Relaxed surfaces of Ni6MnO8 (Fm-3m)

Miller indices refer to the conventional cell with roughly a = 8.3 Å. A slab's termination, or an adsorbate's site, needn't be the most stable one. Unless it was free, the lattice is the bulk crystal's, which may come from another functional.

A (100) slab (2 Mn, 12 Ni and 16 O atoms, net moment 6 μB), relaxed in r2SCAN+U with the first 8 atoms held:
30
Lattice="5.8844 0 0 0 5.9007 0 0 0 20.7082" pbc="T T F"
Ni 2.942 0.001 5.839
O 1.319 1.323 5.845
Ni 0.004 2.95 5.84
O 1.321 4.577 5.849
O 4.566 4.58 5.849
Mn 5.883 0 5.933
O 4.565 1.322 5.853
O 5.876 0 7.757
O 2.936 0 7.929
Ni 1.473 1.485 7.915
Ni 4.392 1.487 7.915
O 5.872 2.95 7.923
Ni 1.473 4.415 7.916
Ni 4.392 4.414 7.913
O 2.932 2.95 8.136
Ni 2.93 0 10.023
O 1.585 1.603 10.018
O 4.272 1.603 10.016
Mn 2.927 2.95 10.046
Ni 5.87 2.95 10.023
O 1.585 4.298 10.019
O 4.272 4.298 10.016
O 2.922 2.95 11.98
O 2.919 0 12.088
Ni 1.393 1.421 12.068
Ni 4.447 1.421 12.069
O 5.866 2.95 12.095
Ni 1.393 4.48 12.068
Ni 4.447 4.48 12.068
O 5.86 0 12.372

A (100) slab with OH added as an adsorbate (1 H, 2 Mn, 12 Ni and 17 O atoms, net moment 5 μB), relaxed in r2SCAN+U with the first 8 atoms held:
32
Lattice="5.8844 0 0 0 5.9007 0 0 0 20.7082" pbc="T T F"
O 5.859 5.9 5.839
O 2.916 0 6.123
Ni 1.395 1.424 6.14
Ni 4.444 1.421 6.143
O 5.864 2.95 6.118
Ni 1.392 4.48 6.144
Ni 4.443 4.476 6.139
O 2.921 2.95 6.245
O 1.583 1.604 8.193
O 4.274 1.602 8.195
Mn 2.924 2.949 8.171
Ni 5.867 2.949 8.197
O 1.577 4.295 8.194
O 4.269 4.292 8.199
Ni 2.928 5.898 8.192
O 2.927 2.947 10.079
Ni 1.464 1.485 10.295
Ni 4.392 1.49 10.289
O 5.87 2.946 10.328
Ni 1.464 4.406 10.29
Ni 4.389 4.402 10.311
O 2.931 5.895 10.282
O 5.869 5.891 10.425
Mn 5.873 0.002 12.26
O 1.334 1.294 12.341
O 4.554 1.326 12.328
O 1.305 4.567 12.345
Ni 2.932 0.006 12.373
O 4.533 4.611 12.369
Ni 0.011 2.947 12.598
O 5.833 2.91 14.432
H 5.062 3.415 14.719

A (100) slab with OH added as an adsorbate (1 H, 2 Mn, 12 Ni and 17 O atoms, net moment 5 μB), relaxed in r2SCAN+U with the first 8 atoms held:
32
Lattice="5.8844 0 0 0 5.9007 0 0 0 20.7082" pbc="T T F"
O 5.859 5.9 5.839
O 2.916 0 6.123
Ni 1.395 1.424 6.14
Ni 4.444 1.421 6.143
O 5.864 2.95 6.118
Ni 1.392 4.48 6.144
Ni 4.443 4.476 6.139
O 2.921 2.95 6.245
O 1.586 1.604 8.194
O 4.273 1.6 8.198
Mn 2.925 2.95 8.171
Ni 5.869 2.95 8.195
O 1.581 4.299 8.195
O 4.268 4.295 8.197
Ni 2.929 5.9 8.192
O 2.93 2.95 10.083
O 2.935 0.002 10.285
Ni 1.467 1.484 10.302
Ni 4.393 1.506 10.292
O 5.874 2.949 10.306
Ni 1.465 4.412 10.292
Ni 4.392 4.411 10.304
O 5.862 0.004 10.439
Mn 5.879 5.883 12.278
O 4.495 1.25 12.383
O 1.315 1.292 12.355
O 1.317 4.573 12.36
O 4.547 4.576 12.359
Ni 2.915 5.86 12.381
Ni 0.034 2.96 12.478
O 5.277 2.373 14.254
H 4.385 2.75 14.32

A (100) slab with OH added as an adsorbate (1 H, 2 Mn, 12 Ni and 17 O atoms, net moment 7 μB), relaxed in r2SCAN+U with the first 8 atoms held:
32
Lattice="5.8844 0 0 0 5.9007 0 0 0 20.7082" pbc="T T F"
O 5.859 5.9 5.839
O 2.916 0 6.123
Ni 1.395 1.424 6.14
Ni 4.444 1.421 6.143
O 5.864 2.95 6.118
Ni 1.392 4.48 6.144
Ni 4.443 4.476 6.139
O 2.921 2.95 6.245
O 1.585 1.604 8.193
O 4.274 1.601 8.199
Mn 2.924 2.95 8.171
Ni 5.869 2.953 8.197
O 1.58 4.299 8.198
O 4.267 4.296 8.198
Ni 2.926 5.898 8.193
O 2.932 2.946 10.085
O 2.935 0 10.281
Ni 1.466 1.486 10.301
Ni 4.392 1.487 10.277
O 5.872 2.951 10.302
Ni 1.468 4.406 10.307
Ni 4.389 4.407 10.311
O 5.861 0.002 10.442
O 1.325 1.296 12.35
O 4.514 1.322 12.31
Mn 0.003 5.885 12.277
O 1.311 4.577 12.376
O 4.543 4.601 12.372
Ni 2.92 5.885 12.388
Ni 5.874 2.936 12.478
O 5.274 2.258 14.268
H 4.392 2.643 14.394

A (100) slab with OH added as an adsorbate (1 H, 2 Mn, 12 Ni and 17 O atoms, net moment 7 μB), relaxed in r2SCAN+U with the first 8 atoms held:
32
Lattice="5.8844 0 0 0 5.9007 0 0 0 20.7082" pbc="T T F"
O 5.859 5.9 5.839
O 2.916 0 6.123
Ni 1.395 1.424 6.14
Ni 4.444 1.421 6.143
O 5.864 2.95 6.118
Ni 1.392 4.48 6.144
Ni 4.443 4.476 6.139
O 2.921 2.95 6.245
O 1.582 1.603 8.192
O 4.271 1.602 8.198
Mn 2.924 2.951 8.17
Ni 5.869 2.954 8.195
O 1.583 4.298 8.197
O 4.269 4.297 8.197
Ni 2.926 5.898 8.19
O 2.931 2.946 10.081
Ni 1.466 1.485 10.298
Ni 4.392 1.485 10.273
O 5.87 2.95 10.301
Ni 1.468 4.405 10.303
Ni 4.389 4.405 10.309
O 2.938 5.9 10.28
O 5.862 5.899 10.441
O 1.327 1.295 12.342
O 4.512 1.319 12.304
Mn 0.005 5.884 12.276
O 1.311 4.577 12.375
O 4.542 4.598 12.369
Ni 2.919 5.882 12.386
Ni 5.874 2.933 12.476
O 5.304 2.242 14.269
H 4.389 2.54 14.381

A (100) slab with O added as an adsorbate (2 Mn, 12 Ni and 17 O atoms, net moment 8 μB), relaxed in r2SCAN+U with the first 8 atoms held:
31
Lattice="5.8844 0 0 0 5.9007 0 0 0 20.7082" pbc="T T F"
O 5.859 5.9 5.839
O 2.916 0 6.123
Ni 1.395 1.424 6.14
Ni 4.444 1.421 6.143
O 5.864 2.95 6.118
Ni 1.392 4.48 6.144
Ni 4.443 4.476 6.139
O 2.921 2.95 6.245
O 1.586 1.604 8.194
O 4.273 1.6 8.196
Mn 2.926 2.949 8.174
Ni 5.869 2.949 8.191
O 1.582 4.295 8.196
O 4.268 4.296 8.198
Ni 2.925 5.899 8.191
O 2.94 2.949 10.086
Ni 1.458 1.472 10.296
Ni 4.403 1.472 10.28
O 5.849 2.951 10.307
Ni 1.46 4.427 10.297
Ni 4.405 4.429 10.278
O 2.95 5.898 10.293
O 5.874 0.003 10.41
Mn 5.88 0.002 12.321
Ni 2.908 0.001 12.407
O 1.311 1.333 12.361
O 4.53 1.334 12.351
Ni 0.032 2.954 12.405
O 1.314 4.571 12.357
O 4.534 4.567 12.352
O 5.242 0.015 14.091

A (100) slab with O added as an adsorbate (2 Mn, 12 Ni and 17 O atoms, net moment 6 μB), relaxed in r2SCAN+U with the first 8 atoms held:
31
Lattice="5.8844 0 0 0 5.9007 0 0 0 20.7082" pbc="T T F"
O 5.859 5.9 5.839
O 2.916 0 6.123
Ni 1.395 1.424 6.14
Ni 4.444 1.421 6.143
O 5.864 2.95 6.118
Ni 1.392 4.48 6.144
Ni 4.443 4.476 6.139
O 2.921 2.95 6.245
Ni 2.933 0.006 8.194
O 1.585 1.606 8.193
O 4.27 1.603 8.212
Mn 2.926 2.949 8.175
Ni 5.861 2.944 8.193
O 1.576 4.302 8.173
O 4.265 4.297 8.196
O 2.911 2.972 10.088
Ni 1.435 4.452 10.194
Ni 1.448 1.483 10.312
Ni 4.4 1.478 10.321
O 5.881 2.978 10.321
Ni 4.396 4.436 10.313
O 2.908 5.89 10.316
O 0.004 5.89 10.448
O 1.321 1.346 12.342
O 4.539 4.571 12.342
Mn 5.867 0.008 12.391
Ni 2.96 0.059 12.434
O 4.551 1.331 12.395
Ni 5.824 2.923 12.435
O 1.354 4.541 12.691
O 0.78 5.122 13.904

A (100) slab with O added as an adsorbate (2 Mn, 12 Ni and 17 O atoms, net moment 4 μB), relaxed in r2SCAN+U with the first 8 atoms held:
31
Lattice="5.8844 0 0 0 5.9007 0 0 0 20.7082" pbc="T T F"
O 5.859 5.9 5.839
O 2.916 0 6.123
Ni 1.395 1.424 6.14
Ni 4.444 1.421 6.143
O 5.864 2.95 6.118
Ni 1.392 4.48 6.144
Ni 4.443 4.476 6.139
O 2.921 2.95 6.245
O 1.586 1.605 8.193
O 4.272 1.601 8.198
Ni 5.867 2.949 8.195
Mn 2.926 2.95 8.171
O 1.58 4.298 8.197
O 4.268 4.296 8.197
Ni 2.928 5.9 8.191
O 2.931 2.954 10.084
Ni 1.47 1.49 10.296
Ni 4.393 1.493 10.298
O 5.874 2.951 10.306
Ni 1.471 4.411 10.291
Ni 4.397 4.411 10.301
O 2.931 5.897 10.285
O 5.882 5.898 10.427
Mn 5.882 0.015 12.267
Ni 2.954 0.031 12.387
O 1.333 1.318 12.358
O 4.566 1.325 12.35
O 1.361 4.61 12.351
O 4.554 4.616 12.355
Ni 5.874 2.93 12.479
O 0.357 3.642 14.215

A (100) slab with O added as an adsorbate (2 Mn, 12 Ni and 17 O atoms, net moment 6 μB), relaxed in r2SCAN+U with the first 8 atoms held:
31
Lattice="5.8844 0 0 0 5.9007 0 0 0 20.7082" pbc="T T F"
O 5.859 5.9 5.839
O 2.916 0 6.123
Ni 1.395 1.424 6.14
Ni 4.444 1.421 6.143
O 5.864 2.95 6.118
Ni 1.392 4.48 6.144
Ni 4.443 4.476 6.139
O 2.921 2.95 6.245
Ni 2.927 0.002 8.192
O 1.578 1.608 8.193
O 4.275 1.607 8.192
Ni 5.865 2.948 8.195
Mn 2.922 2.951 8.172
O 1.575 4.295 8.191
O 4.271 4.293 8.197
O 2.925 2.957 10.078
O 2.936 0.008 10.276
Ni 1.465 1.492 10.296
Ni 4.382 1.487 10.3
Ni 1.473 4.426 10.299
Ni 4.389 4.42 10.293
O 5.874 0.004 10.423
O 5.865 2.953 10.381
Mn 5.876 0.009 12.267
O 4.506 1.267 12.33
O 1.26 1.386 12.345
O 4.611 4.535 12.336
O 1.366 4.661 12.329
Ni 2.938 0.013 12.398
Ni 5.872 2.957 12.448
O 5.881 2.966 14.23

A (100) slab with O added as an adsorbate (2 Mn, 12 Ni and 17 O atoms, net moment 4 μB), relaxed in r2SCAN+U with the first 8 atoms held:
31
Lattice="5.8844 0 0 0 5.9007 0 0 0 20.7082" pbc="T T F"
O 5.859 5.9 5.839
O 2.916 0 6.123
Ni 1.395 1.424 6.14
Ni 4.444 1.421 6.143
O 5.864 2.95 6.118
Ni 1.392 4.48 6.144
Ni 4.443 4.476 6.139
O 2.921 2.95 6.245
Ni 2.928 0.001 8.191
O 1.583 1.604 8.195
O 4.271 1.603 8.196
Mn 2.926 2.95 8.17
Ni 5.867 2.95 8.195
O 1.583 4.297 8.194
O 4.27 4.297 8.197
O 2.932 2.948 10.082
O 2.93 0.006 10.285
Ni 1.471 1.489 10.29
Ni 4.395 1.491 10.302
O 5.875 2.947 10.309
Ni 1.471 4.409 10.298
Ni 4.394 4.41 10.293
O 5.881 0.003 10.425
O 4.565 4.581 12.349
Mn 5.881 5.886 12.262
O 1.357 1.285 12.353
O 4.554 1.29 12.352
O 1.33 4.583 12.352
Ni 2.953 5.872 12.388
Ni 5.869 2.972 12.484
O 0.348 2.303 14.222

A (100) slab with O2H added as an adsorbate (1 H, 2 Mn, 12 Ni and 18 O atoms, net moment 5 μB), relaxed in r2SCAN+U with the first 8 atoms held:
33
Lattice="5.8844 0 0 0 5.9007 0 0 0 20.7082" pbc="T T F"
O 5.859 5.9 5.839
O 2.916 0 6.123
Ni 1.395 1.424 6.14
Ni 4.444 1.421 6.143
O 5.864 2.95 6.118
Ni 1.392 4.48 6.144
Ni 4.443 4.476 6.139
O 2.921 2.95 6.245
Ni 2.928 0 8.19
O 1.585 1.605 8.196
O 4.273 1.602 8.197
Mn 2.926 2.95 8.171
Ni 5.867 2.95 8.195
O 1.581 4.298 8.195
O 4.268 4.296 8.199
O 2.931 2.95 10.083
O 2.933 0.004 10.281
Ni 1.47 1.489 10.293
Ni 4.393 1.493 10.304
O 5.873 2.947 10.309
Ni 1.469 4.41 10.298
Ni 4.393 4.409 10.298
O 5.875 0.002 10.419
Mn 5.884 5.896 12.253
O 1.341 1.301 12.36
O 4.56 1.31 12.363
O 1.327 4.585 12.355
O 4.563 4.591 12.366
Ni 2.947 5.89 12.368
Ni 5.876 2.959 12.464
O 0.277 2.518 14.456
O 1.152 3.328 15.086
H 1.416 2.803 15.862

A (100) slab with O2H added as an adsorbate (1 H, 2 Mn, 12 Ni and 18 O atoms, net moment 5 μB), relaxed in r2SCAN+U with the first 8 atoms held:
33
Lattice="5.8844 0 0 0 5.9007 0 0 0 20.7082" pbc="T T F"
O 5.859 5.9 5.839
O 2.916 0 6.123
Ni 1.395 1.424 6.14
Ni 4.444 1.421 6.143
O 5.864 2.95 6.118
Ni 1.392 4.48 6.144
Ni 4.443 4.476 6.139
O 2.921 2.95 6.245
O 1.586 1.604 8.194
O 4.273 1.602 8.198
Mn 2.926 2.95 8.171
Ni 5.867 2.949 8.195
O 1.58 4.298 8.197
O 4.268 4.295 8.198
Ni 2.929 5.9 8.19
O 2.93 2.951 10.084
Ni 1.469 1.489 10.297
Ni 4.391 1.492 10.301
O 5.872 2.951 10.307
Ni 1.47 4.411 10.294
Ni 4.393 4.41 10.301
O 2.933 5.898 10.281
O 5.877 5.899 10.419
Mn 0 0.005 12.254
Ni 2.949 0.012 12.369
O 1.328 1.311 12.361
O 4.564 1.317 12.364
O 1.34 4.593 12.357
O 4.563 4.595 12.364
Ni 5.878 2.942 12.457
O 0.302 3.401 14.462
O 1.169 2.594 15.101
H 1.452 3.135 15.858

A (100) slab with O2H added as an adsorbate (1 H, 2 Mn, 12 Ni and 18 O atoms, net moment 7 μB), relaxed in r2SCAN+U with the first 8 atoms held:
33
Lattice="5.8844 0 0 0 5.9007 0 0 0 20.7082" pbc="T T F"
O 5.859 5.9 5.839
O 2.916 0 6.123
Ni 1.395 1.424 6.14
Ni 4.444 1.421 6.143
O 5.864 2.95 6.118
Ni 1.392 4.48 6.144
Ni 4.443 4.476 6.139
O 2.921 2.95 6.245
O 1.584 1.604 8.192
O 4.272 1.602 8.195
Mn 2.925 2.951 8.17
Ni 5.868 2.952 8.195
O 1.582 4.297 8.199
O 4.27 4.297 8.197
Ni 2.927 5.899 8.19
O 2.933 2.947 10.083
Ni 1.468 1.485 10.292
Ni 4.397 1.486 10.284
O 5.871 2.951 10.307
Ni 1.479 4.399 10.312
Ni 4.395 4.409 10.302
O 2.935 5.895 10.279
O 0.006 5.883 10.433
Mn 5.875 0.014 12.266
O 1.325 1.314 12.347
O 4.559 1.313 12.338
Ni 2.955 0.036 12.367
O 1.358 4.585 12.42
O 4.555 4.603 12.362
Ni 5.842 2.934 12.462
H 1.599 4.024 13.802
O 0.273 2.951 14.511
O 1.412 3.581 14.729

A (100) slab with OH added as an adsorbate (1 H, 2 Mn, 12 Ni and 17 O atoms, net moment 5 μB), relaxed in r2SCAN+U with the first 8 atoms held:
32
Lattice="5.8844 0 0 0 5.9007 0 0 0 20.7082" pbc="T T F"
O 5.859 5.9 5.839
O 2.916 0 6.123
Ni 1.395 1.424 6.14
Ni 4.444 1.421 6.143
O 5.864 2.95 6.118
Ni 1.392 4.48 6.144
Ni 4.443 4.476 6.139
O 2.921 2.95 6.245
O 1.589 1.601 8.193
O 4.274 1.6 8.192
Mn 2.928 2.947 8.178
Ni 5.87 2.942 8.191
O 1.579 4.299 8.207
O 4.271 4.293 8.195
Ni 2.934 5.9 8.191
O 2.923 2.961 10.084
Ni 1.459 1.455 10.323
Ni 4.418 1.462 10.271
O 5.88 2.931 10.291
Ni 1.451 4.437 10.258
Ni 4.427 4.432 10.31
O 2.949 5.898 10.285
O 0.036 5.864 10.484
O 4.596 1.282 12.293
O 1.333 4.556 12.27
O 1.351 1.31 12.407
Ni 5.876 2.919 12.357
O 4.566 4.536 12.367
Ni 2.981 5.889 12.36
Mn 0.019 5.864 12.531
O 5.879 5.851 14.338
H 0.641 0.593 14.66

A (100) slab with OH added as an adsorbate (1 H, 2 Mn, 12 Ni and 17 O atoms, net moment 3 μB), relaxed in r2SCAN+U with the first 8 atoms held:
32
Lattice="5.8844 0 0 0 5.9007 0 0 0 20.7082" pbc="T T F"
O 5.859 5.9 5.839
O 2.916 0 6.123
Ni 1.395 1.424 6.14
Ni 4.444 1.421 6.143
O 5.864 2.95 6.118
Ni 1.392 4.48 6.144
Ni 4.443 4.476 6.139
O 2.921 2.95 6.245
Ni 2.923 0.001 8.185
O 1.58 1.603 8.195
O 4.27 1.601 8.196
Ni 5.865 2.95 8.184
Mn 2.922 2.95 8.184
O 1.577 4.3 8.193
O 4.266 4.299 8.196
O 2.927 2.953 10.093
O 2.927 0.001 10.287
Ni 1.431 1.455 10.287
Ni 4.422 1.455 10.287
O 5.865 2.954 10.29
Ni 1.43 4.453 10.287
Ni 4.423 4.454 10.272
O 5.871 0.006 10.512
Ni 2.929 0.006 12.328
Ni 5.874 2.954 12.328
O 1.268 1.288 12.371
O 4.578 1.292 12.357
O 1.27 4.609 12.354
O 4.603 4.633 12.362
Mn 5.864 0.001 12.691
O 0.013 0.03 14.436
H 0.622 0.682 14.804

A (100) slab with OH added as an adsorbate (1 H, 2 Mn, 12 Ni and 17 O atoms, net moment 7 μB), relaxed in r2SCAN+U with the first 8 atoms held:
32
Lattice="5.8844 0 0 0 5.9007 0 0 0 20.7082" pbc="T T F"
O 5.859 5.9 5.839
O 2.916 0 6.123
Ni 1.395 1.424 6.14
Ni 4.444 1.421 6.143
O 5.864 2.95 6.118
Ni 1.392 4.48 6.144
Ni 4.443 4.476 6.139
O 2.921 2.95 6.245
Ni 2.919 0 8.189
O 1.58 1.606 8.187
O 4.27 1.601 8.218
Mn 2.921 2.952 8.177
Ni 5.868 2.956 8.19
O 1.581 4.299 8.197
O 4.266 4.299 8.188
O 2.935 2.945 10.081
O 2.933 0.022 10.28
Ni 1.446 1.48 10.306
Ni 4.399 1.481 10.265
O 5.856 2.952 10.285
Ni 1.449 4.441 10.296
Ni 4.399 4.442 10.291
O 5.846 0.038 10.445
O 4.499 1.367 12.272
O 1.302 4.589 12.35
O 4.524 4.571 12.315
Mn 5.854 0.009 12.387
O 1.307 1.354 12.357
Ni 0.003 2.994 12.37
Ni 2.907 5.882 12.382
O 5.57 0.212 14.232
H 0.349 0.829 14.57

A (100) slab with OH added as an adsorbate (1 H, 2 Mn, 12 Ni and 17 O atoms, net moment 5 μB), relaxed in r2SCAN+U with the first 8 atoms held:
32
Lattice="5.8844 0 0 0 5.9007 0 0 0 20.7082" pbc="T T F"
O 5.859 5.9 5.839
O 2.916 0 6.123
Ni 1.395 1.424 6.14
Ni 4.444 1.421 6.143
O 5.864 2.95 6.118
Ni 1.392 4.48 6.144
Ni 4.443 4.476 6.139
O 2.921 2.95 6.245
Ni 2.932 0 8.189
O 1.586 1.601 8.189
O 4.271 1.602 8.2
Mn 2.927 2.947 8.175
Ni 5.868 2.943 8.19
O 1.58 4.298 8.21
O 4.271 4.294 8.188
O 2.926 2.958 10.081
Ni 1.463 1.465 10.307
Ni 4.409 1.472 10.303
O 0.004 2.949 10.288
Ni 1.466 4.421 10.269
Ni 4.418 4.424 10.291
O 2.937 5.891 10.277
O 0.026 5.872 10.454
O 1.368 4.516 12.273
O 4.55 4.552 12.318
O 1.337 1.321 12.36
O 4.557 1.321 12.352
Ni 5.867 2.935 12.386
Ni 2.966 5.899 12.365
Mn 5.867 5.896 12.388
O 0.266 5.548 14.211
H 0.918 0.283 14.539

A (100) slab with O added as an adsorbate (2 Mn, 12 Ni and 17 O atoms, net moment 4 μB), relaxed in r2SCAN+U with the first 8 atoms held:
31
Lattice="5.8844 0 0 0 5.9007 0 0 0 20.7082" pbc="T T F"
O 5.859 5.9 5.839
O 2.916 0 6.123
Ni 1.395 1.424 6.14
Ni 4.444 1.421 6.143
O 5.864 2.95 6.118
Ni 1.392 4.48 6.144
Ni 4.443 4.476 6.139
O 2.921 2.95 6.245
Ni 2.928 0 8.184
O 1.582 1.603 8.191
O 4.27 1.603 8.195
Mn 2.925 2.95 8.185
Ni 5.868 2.95 8.184
O 1.582 4.298 8.192
O 4.27 4.298 8.194
O 2.93 2.95 10.097
O 2.933 0 10.3
Ni 1.426 1.44 10.273
Ni 4.436 1.443 10.275
O 5.871 2.95 10.308
Ni 1.426 4.46 10.273
Ni 4.436 4.458 10.275
O 5.878 0 10.445
Ni 5.877 2.95 12.335
Ni 2.941 5.9 12.334
O 1.276 1.284 12.364
O 4.596 1.284 12.363
O 1.276 4.616 12.364
O 4.596 4.615 12.362
Mn 5.882 0 12.735
O 5.875 5.899 14.308

A (100) slab with O2H added as an adsorbate (1 H, 2 Mn, 12 Ni and 18 O atoms, net moment 7 μB), relaxed in r2SCAN+U with the first 8 atoms held:
33
Lattice="5.8844 0 0 0 5.9007 0 0 0 20.7082" pbc="T T F"
O 5.859 5.9 5.839
O 2.916 0 6.123
Ni 1.395 1.424 6.14
Ni 4.444 1.421 6.143
O 5.864 2.95 6.118
Ni 1.392 4.48 6.144
Ni 4.443 4.476 6.139
O 2.921 2.95 6.245
Ni 2.926 0 8.19
O 1.584 1.604 8.193
O 4.272 1.601 8.201
Mn 2.924 2.95 8.175
Ni 5.867 2.951 8.19
O 1.579 4.298 8.194
O 4.267 4.297 8.2
O 2.93 2.95 10.083
O 2.939 0.001 10.288
Ni 1.455 1.475 10.295
Ni 4.394 1.48 10.293
O 5.858 2.951 10.292
Ni 1.458 4.428 10.295
Ni 4.396 4.426 10.294
O 5.859 0.006 10.458
Mn 5.876 0.003 12.344
Ni 2.92 0.003 12.378
O 1.315 1.336 12.354
O 4.535 1.34 12.352
Ni 0.009 2.956 12.368
O 1.318 4.573 12.355
O 4.54 4.569 12.353
O 5.614 0.027 14.325
O 0.899 0.112 15.032
H 0.578 0.131 15.949

A (100) slab with O2H added as an adsorbate (1 H, 2 Mn, 12 Ni and 18 O atoms, net moment 5 μB), relaxed in r2SCAN+U with the first 8 atoms held:
33
Lattice="5.8844 0 0 0 5.9007 0 0 0 20.7082" pbc="T T F"
O 5.859 5.9 5.839
O 2.916 0 6.123
Ni 1.395 1.424 6.14
Ni 4.444 1.421 6.143
O 5.864 2.95 6.118
Ni 1.392 4.48 6.144
Ni 4.443 4.476 6.139
O 2.921 2.95 6.245
Ni 2.93 0.001 8.191
O 1.582 1.604 8.196
O 4.273 1.602 8.196
Mn 2.927 2.952 8.178
Ni 5.865 2.952 8.191
O 1.58 4.301 8.193
O 4.27 4.298 8.194
O 2.932 2.953 10.079
O 2.931 0.005 10.29
Ni 1.454 1.471 10.277
Ni 4.401 1.475 10.313
O 5.872 2.948 10.292
Ni 1.458 4.431 10.297
Ni 4.405 4.435 10.292
O 5.872 0.006 10.493
O 1.326 1.343 12.306
O 4.541 1.331 12.384
Ni 5.872 2.956 12.365
O 1.332 4.57 12.356
O 4.56 4.578 12.354
Mn 0.002 5.9 12.418
Ni 2.941 5.9 12.381
O 0.055 0.12 14.367
O 1.374 0.15 14.765
H 1.311 0.542 15.651

A (100) slab with O2H added as an adsorbate (1 H, 2 Mn, 12 Ni and 18 O atoms, net moment 3 μB), relaxed in r2SCAN+U with the first 8 atoms held:
33
Lattice="5.8844 0 0 0 5.9007 0 0 0 20.7082" pbc="T T F"
O 5.859 5.9 5.839
O 2.916 0 6.123
Ni 1.395 1.424 6.14
Ni 4.444 1.421 6.143
O 5.864 2.95 6.118
Ni 1.392 4.48 6.144
Ni 4.443 4.476 6.139
O 2.921 2.95 6.245
Ni 2.931 0 8.191
O 1.583 1.602 8.191
O 4.273 1.6 8.202
Mn 2.927 2.951 8.18
Ni 5.865 2.952 8.188
O 1.58 4.301 8.195
O 4.269 4.3 8.194
O 2.93 2.951 10.085
Ni 1.441 1.458 10.255
Ni 4.403 1.469 10.319
O 5.861 2.961 10.292
Ni 1.449 4.438 10.297
Ni 4.412 4.446 10.276
O 2.936 5.894 10.307
O 5.859 0.01 10.509
O 1.3 1.325 12.261
Ni 5.88 2.945 12.348
O 1.314 4.57 12.347
Ni 2.93 0.018 12.406
O 4.567 1.326 12.423
O 4.619 4.619 12.384
Mn 0.025 5.898 12.512
O 0.275 0.196 14.312
O 1.644 0.06 14.642
H 1.751 0.79 15.269

A (100) slab with O2H added as an adsorbate (1 H, 2 Mn, 12 Ni and 18 O atoms, net moment 7 μB), relaxed in r2SCAN+U with the first 8 atoms held:
33
Lattice="5.8844 0 0 0 5.9007 0 0 0 20.7082" pbc="T T F"
O 5.859 5.9 5.839
O 2.916 0 6.123
Ni 1.395 1.424 6.14
Ni 4.444 1.421 6.143
O 5.864 2.95 6.118
Ni 1.392 4.48 6.144
Ni 4.443 4.476 6.139
O 2.921 2.95 6.245
Ni 2.926 0 8.19
O 1.582 1.603 8.192
O 4.269 1.602 8.2
Mn 2.923 2.95 8.174
Ni 5.867 2.95 8.189
O 1.582 4.298 8.193
O 4.269 4.298 8.2
O 2.93 2.95 10.082
O 2.94 0 10.286
Ni 1.457 1.474 10.294
Ni 4.395 1.477 10.292
O 5.858 2.95 10.291
Ni 1.457 4.426 10.294
Ni 4.396 4.423 10.292
O 5.86 0 10.456
Mn 5.876 0 12.342
O 4.537 1.336 12.35
O 4.537 4.565 12.35
Ni 2.919 0 12.376
O 1.317 1.332 12.353
Ni 0.009 2.95 12.367
O 1.317 4.568 12.353
O 5.603 -0.001 14.322
O 0.887 0.002 15.036
H 0.563 0.002 15.95

A (100) slab with O2H added as an adsorbate (1 H, 2 Mn, 12 Ni and 18 O atoms, net moment 5 μB), relaxed in r2SCAN+U with the first 8 atoms held:
33
Lattice="5.8844 0 0 0 5.9007 0 0 0 20.7082" pbc="T T F"
O 5.859 5.9 5.839
O 2.916 0 6.123
Ni 1.395 1.424 6.14
Ni 4.444 1.421 6.143
O 5.864 2.95 6.118
Ni 1.392 4.48 6.144
Ni 4.443 4.476 6.139
O 2.921 2.95 6.245
Ni 2.931 0 8.19
O 1.581 1.602 8.198
O 4.27 1.603 8.195
Mn 2.927 2.951 8.173
Ni 5.866 2.952 8.189
O 1.584 4.299 8.192
O 4.271 4.299 8.199
O 2.929 2.947 10.081
O 2.935 0.007 10.29
Ni 1.466 1.48 10.281
Ni 4.402 1.479 10.303
O 5.872 2.948 10.288
Ni 1.463 4.425 10.293
Ni 4.399 4.422 10.304
O 5.883 0.007 10.465
O 1.351 1.365 12.32
O 1.332 4.571 12.344
Mn 0.001 5.897 12.346
O 4.56 1.331 12.363
Ni 5.881 2.961 12.368
O 4.563 4.576 12.375
Ni 2.95 5.889 12.377
O 0.291 0.465 14.294
O 1.337 5.721 14.903
H 1.563 0.444 15.612

A (100) slab (2 Mn, 12 Ni and 16 O atoms, net moment 6 μB), relaxed in r2SCAN+U with the first 8 atoms held:
30
Lattice="5.8844 0 0 0 5.9007 0 0 0 20.7082" pbc="T T F"
O 5.859 5.9 5.839
O 2.916 0 6.123
Ni 1.395 1.424 6.14
Ni 4.444 1.421 6.143
O 5.864 2.95 6.118
Ni 1.392 4.48 6.144
Ni 4.443 4.476 6.139
O 2.921 2.95 6.245
Ni 2.928 0 8.191
O 1.583 1.603 8.194
O 4.27 1.603 8.198
Mn 2.925 2.95 8.171
Ni 5.868 2.95 8.191
O 1.583 4.298 8.195
O 4.27 4.298 8.197
O 2.93 2.95 10.082
O 2.934 0 10.288
Ni 1.472 1.486 10.298
Ni 4.389 1.488 10.299
O 5.87 2.95 10.294
Ni 1.472 4.414 10.298
Ni 4.389 4.413 10.299
O 5.875 0 10.425
Mn 5.882 0 12.26
Ni 2.941 0 12.384
O 1.318 1.322 12.371
O 4.565 1.32 12.367
Ni 0.001 2.95 12.383
O 1.318 4.578 12.371
O 4.564 4.58 12.366
